Relaxed surfaces of PdO6Al3H2 (P-3m1)

Miller indices refer to the conventional cell with roughly a = 2.8 Å, c = 14.8 Å. A slab's termination, or an adsorbate's site, needn't be the most stable one. Unless it was free, the lattice is the bulk crystal's, which may come from another functional.

A (0001) slab (6 Al, 4 H, 12 O and 2 Pd atoms), relaxed in r2SCAN with the first 10 atoms held:
24
Lattice="2.8418 0 0 0 4.9221 0 0 0 28.92" pbc="T T F"
H 1.421 0.82 11.475
H 0 3.281 11.475
O 1.421 0.82 12.679
O 0 3.281 12.679
Al 0 1.641 13.647
Al 1.421 4.102 13.647
O 0 0 14.599
O 1.421 2.461 14.599
Pd 0 0 16.627
Pd 1.421 2.461 16.627
H 1.421 4.236 7.359
O 1.421 4.114 8.31
O 0 1.603 8.376
Al 1.421 2.392 9.245
Al 0 0.051 9.362
O 0 3.307 10.234
O 1.421 0.793 10.303
O 0 0.026 18.624
O 1.421 2.435 18.693
Al 1.421 0.767 19.555
Al 0 3.348 19.668
O 1.421 4.137 20.542
O 0 1.629 20.611
H 0 1.512 21.563

A (0001) slab (3 Al, 2 H, 6 O and 1 Pd atoms, net moment 0.4 μB), relaxed in r2SCAN with the first 4 atoms held:
12
Lattice="2.8418 0 0 -1.4209 2.461 0 0 0 26.892" pbc="T T F"
O 0 1.641 11.468
Al 0 0 12.432
O 1.421 0.82 13.396
H 1.421 0.82 14.599
O 0 0 7.17
Al 1.421 0.82 7.991
O 0 1.641 9.038
H 0 1.641 10.132
O 1.421 0.82 15.843
Al 0 1.641 16.787
O 0 0 17.762
Pd 0 0 19.832

A (10-12) slab (15 Al, 10 H, 30 O and 5 Pd atoms), relaxed in r2SCAN:
60
Lattice="2.8418 0 0 0 15.4453 0 0 0 24.9035" pbc="T T F"
O 0 11.937 7.109
O 0 7.201 7.21
O 0 2.527 7.418
H 0 8.189 7.371
H 0 3.524 7.595
Al 1.421 10.943 7.679
Pd 0 13.801 7.81
Al 1.421 6.205 7.865
O 0 9.702 8.013
Al 1.421 1.553 8.068
O 0 5.009 8.176
O 0 0.334 8.374
O 1.421 11.194 9.527
O 1.421 6.539 9.669
O 1.421 1.856 9.856
Al 0 10.021 9.869
Al 0 5.396 10.084
H 1.421 7.819 10.069
Pd 1.421 13.093 10.162
Al 0 0.709 10.297
H 1.421 3.202 10.257
O 1.421 8.847 10.386
O 1.421 4.197 10.564
O 1.421 15.005 10.797
O 0 10.389 11.775
O 0 5.741 11.962
O 0 1.113 12.192
Al 1.421 9.261 12.256
H 0 7 12.366
H 0 2.171 12.538
Al 1.421 4.586 12.452
Pd 0 12.308 12.452
Al 1.421 15.355 12.648
O 0 8.058 12.711
O 0 3.43 12.942
O 0 14.228 13.129
O 1.421 9.612 14.106
O 1.421 4.974 14.339
O 1.421 0.324 14.517
H 1.421 5.969 14.646
Al 0 8.462 14.606
Pd 1.421 11.523 14.742
H 1.421 1.352 14.835
Al 0 3.775 14.819
O 1.421 7.315 15.047
Al 0 14.595 15.034
O 1.421 2.632 15.235
O 1.421 13.422 15.376
O 0 8.837 16.53
O 0 4.162 16.728
Al 1.421 7.618 16.835
O 0 14.914 16.89
Al 1.421 2.966 17.038
Pd 0 10.816 17.093
Al 1.421 13.673 17.225
H 0 5.648 17.308
H 0 0.982 17.533
O 0 6.644 17.485
O 0 1.97 17.693
O 0 12.68 17.795
